Relaxed structures: Fm-3m Al(100) on Fm-3m InTe(100)

5 cells of Al(100) on 2 of InTe(100), with [031] along [001]; the film is strained by −1.5% and −1.5% in the plane and +1.8% along its normal. The learned potential PET-MAD placed the film on the substrate, for up to three pairs of terminations. DFT then relaxed up to 6 Å on each side of the interface, with the rest of the substrate held and the rest of the film rigid, and the same atoms of each slab alone.

The interface (Al30In8Te8), relaxed in r2SCAN+rVV10:
46
Lattice="4.3823 4.3823 0 -4.3823 4.3823 0 0 0 35.84" pbc="T T F"
Te -0.003 4.377 6.794
Te -0.003 8.76 6.794
In -2.194 6.565 7.079
In 2.188 6.565 7.079
In 0.001 4.377 9.906
In 0.001 8.759 9.906
Te -2.191 6.57 10.091
Te 2.191 6.57 10.091
In 2.186 2.192 13.151
Te -0.015 4.374 13.159
Te 4.378 4.383 13.158
In 2.177 6.562 13.151
In -0.001 0.006 16.132
Te 2.191 2.203 16.186
Te 2.175 6.57 16.185
In -0.017 4.383 16.279
Al 0.021 0.052 18.927
Al 0.921 2.722 18.878
Al -1.697 3.538 18.887
Al 1.738 5.342 18.882
Al -0.884 6.157 18.889
Al -0.868 1.802 20.894
Al 2.654 3.55 20.897
Al 0.021 4.437 20.932
Al -2.615 5.327 20.896
Al 0.908 7.072 20.9
Al 0.019 0.055 22.945
Al 0.9 2.678 22.93
Al -1.739 3.557 22.929
Al 1.78 5.317 22.931
Al -0.861 6.196 22.931
Al -0.855 1.808 24.962
Al 2.651 3.561 24.962
Al 0.021 4.437 24.962
Al -2.608 5.314 24.962
Al 0.898 7.066 24.962
Al 0.02 0.055 27.001
Al 0.896 2.684 27.001
Al -1.733 3.561 27.001
Al 1.772 5.314 27.001
Al -0.857 6.19 27.001
Al -0.856 1.806 29.052
Al 2.65 3.559 29.052
Al 0.021 4.436 29.052
Al -2.609 5.312 29.052
Al 0.897 7.065 29.052

The strained slab of Fm-3m Al(100) alone (Al30), relaxed in r2SCAN+rVV10:
30
Lattice="4.3823 4.3823 0 -4.3823 4.3823 0 0 0 24" pbc="T T F"
Al 0.027 0.054 7.037
Al 0.903 2.683 7.037
Al -1.726 3.56 7.037
Al 1.78 5.313 7.037
Al -0.85 6.189 7.037
Al -0.85 1.807 9.043
Al 2.656 3.56 9.043
Al 0.027 4.436 9.043
Al -2.603 5.313 9.043
Al 0.903 7.066 9.043
Al 0.027 0.054 11.031
Al 0.903 2.683 11.031
Al -1.726 3.56 11.031
Al 1.78 5.313 11.031
Al -0.85 6.189 11.031
Al -0.85 1.807 13.018
Al 2.656 3.56 13.018
Al 0.027 4.436 13.018
Al -2.603 5.313 13.018
Al 0.903 7.066 13.018
Al 0.025 0.054 15.057
Al 0.902 2.683 15.057
Al -1.728 3.56 15.057
Al 1.778 5.313 15.057
Al -0.851 6.189 15.057
Al -0.85 1.805 17.109
Al 2.655 3.558 17.109
Al 0.026 4.435 17.109
Al -2.603 5.311 17.109
Al 0.903 7.064 17.109
